Crystal record: CrPt2Al4 (R-3m)

The starting structure is a guess, made by putting other elements into another crystal's structure, and relaxing or resizing it with learned potentials.

Method
Structure relaxed by r2SCAN in our DFT code. Also run on that structure: PBEsol+SOC (VASP). Relaxed separately: PBEsol (our DFT code) and the machine-learned potential MACE-MPA-0.

Computing times, on virtual CPUs of a shared AMD EPYC server
Method | k-points | One run
r2SCAN (our DFT code) | 9×9×9 | 2.5 min on 2 CPUs
PBEsol (our DFT code) | 9×9×9 | 72 s on 2 CPUs
PBEsol+SOC (VASP) | 9×9×9 | not given
mBEEF (VASP) | 9×9×9 | not given
r2SCAN (our DFT code, second run) | 9×9×9 | 1.8 min on 2 CPUs
HSE06 (our DFT code) | 9×9×9 | 2.3 min on 16 CPUs
MACE-MPA-0 | n/a | under 1 s on 1 CPU
PBEsol+DMFT (w2dynamics) | 10×10×10 | not given
One run is the wall time to compute the 14-atom cell from scratch, at fixed geometry with those k-points, plus any analysis of its bands, orbitals and charges, which differs between methods. DMFT's k-points and times are for primitive cells, which can have fewer atoms, and one run covers its bands and all the iterations of its loop.

r2SCAN tends to overstate a metal's moments. The density of states is a broadened average over interpolated bands, and can be 20% or more from the value at the Fermi level itself. Bulk CrPt2Al4 was computed with one antiparallel order, which can lower its symmetry. At its relaxed geometry under PBEsol, the parallel order ends about 15 meV per magnetic atom higher, and no other order was tried.

Structure
data_CrPt2Al4
_symmetry_space_group_name_H-M 'R-3m'
_symmetry_Int_Tables_number 166
_cell_length_a 4.254
_cell_length_b 4.254
_cell_length_c 20.516
_cell_angle_alpha 90
_cell_angle_beta 90
_cell_angle_gamma 120
loop_
_atom_site_label
_atom_site_fract_x
_atom_site_fract_y
_atom_site_fract_z
Al1 0 0 0.1303
Al2 0 0 0.3845
Cr1 0 0 0
Pt1 0 0 0.2536

Properties
Property | r2SCAN | PBEsol | PBEsol+SOC | MACE-MPA-0
Formation energy (eV/atom) | −0.906 | −0.766 | n/a | −0.789
Volume per atom (Å³) | 15.31 | 15.11 | n/a | 15.46
Bulk modulus (GPa) | 157 | 159 | n/a | 152
Density of states within 0.4 eV of E_F (states/eV per atom) | 0.17 | 0.23 | 0.23 | n/a
Shear modulus (GPa) | 91 | 85 | n/a | 80
Debye temperature from elasticity (K) | 435 | 421 | n/a | 409

It has no band gap in r2SCAN. It has none in HSE06 either. Dynamical mean-field theory (PBEsol+DMFT in w2dynamics; U = 4.5 eV and J = 0.7 eV on Cr d) describes the paramagnet at 600 K. Such results depend on U and J. The paramagnet is a bad metal, in which d electrons of Cr scatter too strongly to form quasiparticles, so it has no mass enhancement. It has unscreened d moments of up to 3.1 μB.

Stability
At 0 K, PBEsol finds no imaginary vibration at the zone centre.